Relaxed structures from a DFT study of atomic Cl adsorbed on Si-terminated tetragonal MoSi2(112) precovered with 9.7 N per nm²

They can include metastable forms and reference structures, such as a clean host or a free molecule. Learned potentials proposed many of the starting structures, and made any amorphous part.

A slab (Mo24N12Si60), relaxed in rev-vdW-DF2 with the first 48 atoms held:
96
Lattice="12.8556 0 0 -3.222 9.6417 0 0 0 22.5" pbc="T T F"
Si 3.178 3.18 6
Si 9.606 3.18 6
Si -0.039 6.394 6
Si 6.389 6.394 6
Si 3.172 9.608 6
Si 9.6 9.608 6
Si 5.609 2.397 6.673
Si 12.036 2.397 6.673
Si 2.392 5.611 6.673
Si 8.82 5.611 6.673
Si -0.825 8.825 6.673
Si 5.603 8.825 6.673
Mo 1.581 1.583 7.321
Mo 8.009 1.583 7.321
Mo 4.793 4.797 7.321
Mo 11.22 4.797 7.321
Mo 1.576 8.011 7.321
Mo 8.004 8.011 7.321
Si 3.982 0.769 7.968
Si 10.41 0.769 7.968
Si 0.765 3.983 7.968
Si 7.193 3.983 7.968
Si 3.977 7.197 7.968
Si 10.404 7.197 7.968
Si 3.196 3.199 8.641
Si 9.624 3.199 8.641
Si -0.02 6.413 8.641
Si 6.407 6.413 8.641
Si 3.191 9.627 8.641
Si 9.619 9.627 8.641
Mo 5.597 2.385 9.289
Mo 12.024 2.385 9.289
Mo 2.38 5.599 9.289
Mo 8.808 5.599 9.289
Mo -0.836 8.813 9.289
Mo 5.591 8.813 9.289
Si 1.57 1.571 9.937
Si 7.997 1.571 9.937
Si 4.781 4.785 9.937
Si 11.209 4.785 9.937
Si 1.564 7.999 9.937
Si 7.992 7.999 9.937
Si 4 0.787 10.609
Si 10.428 0.787 10.609
Si 0.784 4.001 10.609
Si 7.212 4.001 10.609
Si 3.995 7.215 10.609
Si 10.423 7.215 10.609
Mo 3.201 3.199 11.202
Mo 6.416 6.393 11.191
Mo 9.615 3.201 11.271
Mo -0.036 6.426 11.274
Mo 3.171 9.616 11.348
Mo 9.619 9.614 11.314
Si 5.54 2.443 11.921
Si 8.78 5.594 11.878
Si -0.798 8.797 11.889
Si 5.612 8.781 11.924
Si 11.993 2.429 11.978
Si 2.41 5.579 12.005
Si 1.595 1.674 12.379
Si 8.039 1.567 12.475
Si -1.556 4.886 12.514
Si 4.898 4.88 12.472
Si 7.997 8.025 12.538
Si 1.627 7.948 12.754
Mo 7.31 3.952 13.138
Mo 3.986 0.765 13.176
Mo 10.402 0.783 13.158
Mo 0.799 3.959 13.22
Mo 4.126 7.175 13.232
Mo 10.322 7.255 13.313
Si 9.436 9.493 13.94
Si 6.433 0.458 13.976
Si 9.342 2.806 14.076
Si -0.876 8.921 14.362
Si 2.444 2.6 14.515
N 0.739 8.136 14.46
Si -0.89 2.686 14.572
Si 2.972 5.346 14.608
Si 5.776 8.819 14.566
N 5.419 1.584 14.747
N 8.815 6.03 14.744
Si 0.245 6.462 14.675
N 5.989 7.127 14.728
N 2.491 0.918 14.846
Si 5.333 3.276 14.836
Si 7.092 5.882 14.811
N 4.048 8.859 14.757
N 11.931 1.011 14.934
Si 10.328 5.288 14.983
N 3.675 3.744 15.088
N 1.345 5.306 15.135
N 10.508 3.595 15.199
N -1.375 6.519 15.202
N 6.591 4.317 15.257

A slab (Mo24N12Si60), relaxed in rev-vdW-DF2 with the first 48 atoms held:
96
Lattice="12.8556 0 0 -3.222 9.6417 0 0 0 22.5" pbc="T T F"
Si 3.178 3.18 6
Si 9.606 3.18 6
Si -0.039 6.394 6
Si 6.389 6.394 6
Si 3.172 9.608 6
Si 9.6 9.608 6
Si 5.609 2.397 6.673
Si 12.036 2.397 6.673
Si 2.392 5.611 6.673
Si 8.82 5.611 6.673
Si -0.825 8.825 6.673
Si 5.603 8.825 6.673
Mo 1.581 1.583 7.321
Mo 8.009 1.583 7.321
Mo 4.793 4.797 7.321
Mo 11.22 4.797 7.321
Mo 1.576 8.011 7.321
Mo 8.004 8.011 7.321
Si 3.982 0.769 7.968
Si 10.41 0.769 7.968
Si 0.765 3.983 7.968
Si 7.193 3.983 7.968
Si 3.977 7.197 7.968
Si 10.404 7.197 7.968
Si 3.196 3.199 8.641
Si 9.624 3.199 8.641
Si -0.02 6.413 8.641
Si 6.407 6.413 8.641
Si 3.191 9.627 8.641
Si 9.619 9.627 8.641
Mo 5.597 2.385 9.289
Mo 12.024 2.385 9.289
Mo 2.38 5.599 9.289
Mo 8.808 5.599 9.289
Mo -0.836 8.813 9.289
Mo 5.591 8.813 9.289
Si 1.57 1.571 9.937
Si 7.997 1.571 9.937
Si 4.781 4.785 9.937
Si 11.209 4.785 9.937
Si 1.564 7.999 9.937
Si 7.992 7.999 9.937
Si 4 0.787 10.609
Si 10.428 0.787 10.609
Si 0.784 4.001 10.609
Si 7.212 4.001 10.609
Si 3.995 7.215 10.609
Si 10.423 7.215 10.609
Mo 3.191 3.199 11.2
Mo 6.409 6.381 11.203
Mo 9.613 3.215 11.26
Mo -0.03 6.439 11.299
Mo 3.187 9.608 11.314
Mo 9.622 9.629 11.313
Si 5.518 2.402 11.843
Si -0.813 8.81 11.906
Si 5.634 8.772 11.915
Si 11.991 2.457 11.967
Si 2.426 5.581 11.998
Si 8.737 5.56 12.021
Si 8.106 1.547 12.394
Si 1.577 1.702 12.383
Si -1.585 4.908 12.509
Si 4.873 4.85 12.499
Si 8 8.053 12.554
Si 1.652 7.976 12.711
Mo 4.006 0.755 13.152
Mo 10.408 0.837 13.158
Mo 7.169 3.776 13.182
Mo 0.804 3.976 13.208
Mo 4.145 7.192 13.216
Mo 10.327 7.299 13.326
Si 6.441 0.49 13.891
Si 9.449 9.557 13.934
Si 9.324 2.893 14.08
N 5.735 1.974 14.432
N 0.78 8.246 14.433
Si -0.858 9.003 14.409
Si 2.459 2.652 14.532
Si 0.266 6.543 14.514
Si 5.783 8.876 14.53
Si -0.908 2.752 14.562
Si 2.959 5.435 14.632
N 6.061 7.189 14.654
N 4.058 8.94 14.745
Si 7.223 5.986 14.818
N 2.652 0.991 14.904
N 11.937 1.073 14.933
Si 5.31 3.546 14.913
N 8.899 6.3 15.005
N 1.318 5.377 15.07
Si 10.328 5.42 15.112
N -1.311 6.603 15.148
N 10.504 3.706 15.179
N 3.638 3.825 15.177
N 6.651 4.478 15.313

A slab (Mo24N12Si60), relaxed in rev-vdW-DF2 with the first 48 atoms held:
96
Lattice="12.8556 0 0 -3.222 9.6417 0 0 0 22.5" pbc="T T F"
Si 3.178 3.18 6
Si 9.606 3.18 6
Si -0.039 6.394 6
Si 6.389 6.394 6
Si 3.172 9.608 6
Si 9.6 9.608 6
Si 5.609 2.397 6.673
Si 12.036 2.397 6.673
Si 2.392 5.611 6.673
Si 8.82 5.611 6.673
Si -0.825 8.825 6.673
Si 5.603 8.825 6.673
Mo 1.581 1.583 7.321
Mo 8.009 1.583 7.321
Mo 4.793 4.797 7.321
Mo 11.22 4.797 7.321
Mo 1.576 8.011 7.321
Mo 8.004 8.011 7.321
Si 3.982 0.769 7.968
Si 10.41 0.769 7.968
Si 0.765 3.983 7.968
Si 7.193 3.983 7.968
Si 3.977 7.197 7.968
Si 10.404 7.197 7.968
Si 3.196 3.199 8.641
Si 9.624 3.199 8.641
Si -0.02 6.413 8.641
Si 6.407 6.413 8.641
Si 3.191 9.627 8.641
Si 9.619 9.627 8.641
Mo 5.597 2.385 9.289
Mo 12.024 2.385 9.289
Mo 2.38 5.599 9.289
Mo 8.808 5.599 9.289
Mo -0.836 8.813 9.289
Mo 5.591 8.813 9.289
Si 1.57 1.571 9.937
Si 7.997 1.571 9.937
Si 4.781 4.785 9.937
Si 11.209 4.785 9.937
Si 1.564 7.999 9.937
Si 7.992 7.999 9.937
Si 4 0.787 10.609
Si 10.428 0.787 10.609
Si 0.784 4.001 10.609
Si 7.212 4.001 10.609
Si 3.995 7.215 10.609
Si 10.423 7.215 10.609
Mo 3.186 3.204 11.189
Mo 6.413 6.409 11.178
Mo 9.593 3.194 11.325
Mo -0.029 6.427 11.29
Mo 3.191 9.616 11.297
Mo 9.642 9.611 11.301
Si 5.499 2.377 11.909
Si 8.751 5.569 11.913
Si -0.783 8.797 11.898
Si 5.627 8.759 11.932
Si 12.021 2.42 11.962
Si 2.413 5.593 11.997
Si 8.096 1.438 12.432
Si 1.636 1.649 12.384
Si -1.549 4.885 12.503
Si 4.886 4.894 12.452
Si 8.028 8.036 12.509
Si 1.694 8.002 12.728
Mo 10.492 0.758 13.12
Mo 3.975 0.746 13.197
Mo 7.114 3.88 13.157
Mo 0.793 3.958 13.207
Mo 4.156 7.174 13.236
Mo 10.348 7.247 13.296
Si 9.498 9.496 13.934
Si 9.39 2.72 14.063
N 7.727 2.088 14.192
Si 6.639 0.692 14.449
Si 7.257 5.946 14.388
N 0.774 8.169 14.424
Si -0.87 8.881 14.405
Si 0.287 6.457 14.507
Si 5.851 8.791 14.547
Si 2.36 2.578 14.57
Si -0.894 2.684 14.556
Si 5.191 3.088 14.584
Si 3.01 5.343 14.614
N 6.039 7.08 14.639
N 4.145 8.877 14.841
N 2.421 0.891 14.851
N 11.972 1.007 14.921
N 8.908 6.214 14.869
N 5.208 1.41 14.958
Si 10.341 5.327 15.016
N 3.632 3.714 15.077
N 1.371 5.324 15.077
N -1.302 6.523 15.14
N 10.448 3.602 15.187

A slab (ClMo24N12Si60), relaxed in rev-vdW-DF2 with the first 48 atoms held:
97
Lattice="12.8556 0 0 -3.222 9.6417 0 0 0 25" pbc="T T F"
Si 3.178 3.18 6
Si 9.606 3.18 6
Si -0.039 6.394 6
Si 6.389 6.394 6
Si 3.172 9.608 6
Si 9.6 9.608 6
Si 5.609 2.397 6.673
Si 12.036 2.397 6.673
Si 2.392 5.611 6.673
Si 8.82 5.611 6.673
Si -0.825 8.825 6.673
Si 5.603 8.825 6.673
Mo 1.581 1.583 7.321
Mo 8.009 1.583 7.321
Mo 4.793 4.797 7.321
Mo 11.22 4.797 7.321
Mo 1.576 8.011 7.321
Mo 8.004 8.011 7.321
Si 3.982 0.769 7.968
Si 10.41 0.769 7.968
Si 0.765 3.983 7.968
Si 7.193 3.983 7.968
Si 3.977 7.197 7.968
Si 10.404 7.197 7.968
Si 3.196 3.199 8.641
Si 9.624 3.199 8.641
Si -0.02 6.413 8.641
Si 6.407 6.413 8.641
Si 3.191 9.627 8.641
Si 9.619 9.627 8.641
Mo 5.597 2.385 9.289
Mo 12.024 2.385 9.289
Mo 2.38 5.599 9.289
Mo 8.808 5.599 9.289
Mo -0.836 8.813 9.289
Mo 5.591 8.813 9.289
Si 1.57 1.571 9.937
Si 7.997 1.571 9.937
Si 4.781 4.785 9.937
Si 11.209 4.785 9.937
Si 1.564 7.999 9.937
Si 7.992 7.999 9.937
Si 4 0.787 10.609
Si 10.428 0.787 10.609
Si 0.784 4.001 10.609
Si 7.212 4.001 10.609
Si 3.995 7.215 10.609
Si 10.423 7.215 10.609
Mo 9.609 3.184 11.243
Mo -0.013 6.412 11.224
Mo 6.418 6.401 11.19
Mo 3.208 3.192 11.259
Mo 9.6 9.623 11.304
Mo 6.365 -0.001 11.364
Si 11.983 2.436 11.939
Si 5.623 2.505 11.856
Si 8.828 5.611 11.911
Si -0.807 8.745 11.923
Si 5.622 8.769 11.934
Si 2.391 5.623 12.01
Si 1.532 1.608 12.456
Si 8.022 1.593 12.494
Si -1.563 4.898 12.486
Si 4.908 4.915 12.494
Si 8.06 8.032 12.566
Si 1.576 7.926 12.9
Mo 3.919 0.934 13.144
Mo 10.38 0.769 13.151
Mo 0.792 3.97 13.187
Mo 7.366 4.025 13.176
Mo 10.382 7.164 13.224
Mo 4.101 7.195 13.253
Si 6.347 0.377 13.921
Si 12.747 0.038 13.966
Si 9.336 2.812 14.045
Si 2.73 2.808 14.122
Si -0.614 8.95 14.395
N 8.719 5.845 14.536
N 0.662 7.755 14.497
N 5.379 1.61 14.619
Si -0.926 2.817 14.617
Si 5.75 8.822 14.592
Si 2.973 5.425 14.726
Si 0.124 6.139 14.722
Si 5.378 3.305 14.837
N 5.918 7.123 14.789
N -2.242 8.723 14.837
N 4.019 8.875 14.774
N 11.85 1.142 14.871
Si 7.032 5.894 14.87
N -1.51 6.175 14.992
N 3.772 3.867 15.08
N 10.415 3.571 15.178
N 1.354 5.119 15.197
N 6.643 4.292 15.306
Si 10.046 5.238 15.518
Cl 9.609 5.456 17.517

A slab (ClMo24N12Si60), relaxed in rev-vdW-DF2 with the first 48 atoms held:
97
Lattice="12.8556 0 0 -3.222 9.6417 0 0 0 25" pbc="T T F"
Si 3.178 3.18 6
Si 9.606 3.18 6
Si -0.039 6.394 6
Si 6.389 6.394 6
Si 3.172 9.608 6
Si 9.6 9.608 6
Si 5.609 2.397 6.673
Si 12.036 2.397 6.673
Si 2.392 5.611 6.673
Si 8.82 5.611 6.673
Si -0.825 8.825 6.673
Si 5.603 8.825 6.673
Mo 1.581 1.583 7.321
Mo 8.009 1.583 7.321
Mo 4.793 4.797 7.321
Mo 11.22 4.797 7.321
Mo 1.576 8.011 7.321
Mo 8.004 8.011 7.321
Si 3.982 0.769 7.968
Si 10.41 0.769 7.968
Si 0.765 3.983 7.968
Si 7.193 3.983 7.968
Si 3.977 7.197 7.968
Si 10.404 7.197 7.968
Si 3.196 3.199 8.641
Si 9.624 3.199 8.641
Si -0.02 6.413 8.641
Si 6.407 6.413 8.641
Si 3.191 9.627 8.641
Si 9.619 9.627 8.641
Mo 5.597 2.385 9.289
Mo 12.024 2.385 9.289
Mo 2.38 5.599 9.289
Mo 8.808 5.599 9.289
Mo -0.836 8.813 9.289
Mo 5.591 8.813 9.289
Si 1.57 1.571 9.937
Si 7.997 1.571 9.937
Si 4.781 4.785 9.937
Si 11.209 4.785 9.937
Si 1.564 7.999 9.937
Si 7.992 7.999 9.937
Si 4 0.787 10.609
Si 10.428 0.787 10.609
Si 0.784 4.001 10.609
Si 7.212 4.001 10.609
Si 3.995 7.215 10.609
Si 10.423 7.215 10.609
Mo 3.203 3.199 11.205
Mo -0.027 6.426 11.25
Mo 6.414 6.39 11.191
Mo 9.618 3.2 11.26
Mo 9.614 9.619 11.308
Mo 3.162 9.619 11.361
Si 5.549 2.46 11.916
Si 8.81 5.597 11.897
Si -0.804 8.792 11.891
Si 5.612 8.779 11.926
Si 12.001 2.421 11.971
Si 2.391 5.587 12.015
Si 1.59 1.664 12.377
Si 8.034 1.587 12.493
Si -1.542 4.889 12.51
Si 4.877 4.891 12.456
Si 8.001 8.022 12.534
Si 1.59 7.933 12.803
Mo 10.398 0.788 13.147
Mo 3.977 0.805 13.16
Mo 0.807 3.946 13.214
Mo 7.325 3.991 13.154
Mo 4.112 7.178 13.245
Mo 10.303 7.222 13.295
Si 6.429 0.442 13.955
Si 9.4 2.882 13.993
Si 9.427 9.457 13.961
Si -0.872 8.901 14.342
Si 2.421 2.577 14.53
N 0.682 8.02 14.483
Si 11.952 2.699 14.57
Si 2.93 5.322 14.611
N 8.788 5.872 14.572
Si 5.769 8.828 14.575
N 5.404 1.571 14.714
N 5.972 7.133 14.747
N 2.512 0.894 14.847
Si 5.302 3.257 14.83
Si 7.073 5.894 14.822
Si 0.169 6.375 14.754
N 4.038 8.855 14.76
N 11.922 1.016 14.911
N 10.514 3.634 15.124
N 3.655 3.726 15.097
N -1.472 6.409 15.105
N 6.562 4.309 15.211
N 1.31 5.244 15.166
Si 10.15 5.293 15.535
Cl 9.693 5.411 17.539

A slab (Mo24N12Si60), relaxed in rev-vdW-DF2 with the first 48 atoms held:
96
Lattice="12.8556 0 0 -3.222 9.6417 0 0 0 25" pbc="T T F"
Si 3.178 3.18 6
Si 9.606 3.18 6
Si -0.039 6.394 6
Si 6.389 6.394 6
Si 3.172 9.608 6
Si 9.6 9.608 6
Si 5.609 2.397 6.673
Si 12.036 2.397 6.673
Si 2.392 5.611 6.673
Si 8.82 5.611 6.673
Si -0.825 8.825 6.673
Si 5.603 8.825 6.673
Mo 1.581 1.583 7.321
Mo 8.009 1.583 7.321
Mo 4.793 4.797 7.321
Mo 11.22 4.797 7.321
Mo 1.576 8.011 7.321
Mo 8.004 8.011 7.321
Si 3.982 0.769 7.968
Si 10.41 0.769 7.968
Si 0.765 3.983 7.968
Si 7.193 3.983 7.968
Si 3.977 7.197 7.968
Si 10.404 7.197 7.968
Si 3.196 3.199 8.641
Si 9.624 3.199 8.641
Si -0.02 6.413 8.641
Si 6.407 6.413 8.641
Si 3.191 9.627 8.641
Si 9.619 9.627 8.641
Mo 5.597 2.385 9.289
Mo 12.024 2.385 9.289
Mo 2.38 5.599 9.289
Mo 8.808 5.599 9.289
Mo -0.836 8.813 9.289
Mo 5.591 8.813 9.289
Si 1.57 1.571 9.937
Si 7.997 1.571 9.937
Si 4.781 4.785 9.937
Si 11.209 4.785 9.937
Si 1.564 7.999 9.937
Si 7.992 7.999 9.937
Si 4 0.787 10.609
Si 10.428 0.787 10.609
Si 0.784 4.001 10.609
Si 7.212 4.001 10.609
Si 3.995 7.215 10.609
Si 10.423 7.215 10.609
Mo 9.606 3.182 11.244
Mo -0.021 6.408 11.225
Mo 6.418 6.404 11.192
Mo 3.204 3.194 11.262
Mo 9.6 9.614 11.308
Mo 3.146 9.64 11.356
Si 11.972 2.434 11.949
Si 5.624 2.506 11.855
Si 8.816 5.611 11.889
Si -0.798 8.747 11.925
Si 5.618 8.765 11.936
Si 2.391 5.626 12.011
Si 1.532 1.606 12.455
Si 8.021 1.579 12.467
Si -1.573 4.888 12.477
Si 4.927 4.916 12.518
Si 8.064 8.026 12.573
Si 1.575 7.928 12.909
Mo 3.921 0.941 13.135
Mo 10.383 0.754 13.158
Mo 0.777 3.978 13.197
Mo 7.369 4.013 13.171
Mo 10.418 7.184 13.242
Mo 4.096 7.193 13.253
Si 6.336 0.37 13.919
Si 12.758 0.044 13.965
Si 9.281 2.729 14.086
Si 2.733 2.816 14.109
Si -0.569 8.962 14.412
N 0.668 7.729 14.495
N 5.385 1.61 14.619
Si -0.92 2.768 14.597
Si 5.746 8.803 14.584
Si 2.989 5.427 14.739
N 8.674 5.931 14.674
Si 0.136 6.114 14.753
N 5.888 7.106 14.799
N -2.213 8.724 14.803
N 4.019 8.882 14.773
N 11.853 1.107 14.913
Si 5.386 3.298 14.856
Si 6.972 5.851 14.87
Si 10.137 5.191 15.049
N 3.776 3.863 15.076
N 10.401 3.522 15.205
N 1.38 5.105 15.217
N -1.461 6.236 15.232
N 6.644 4.261 15.379
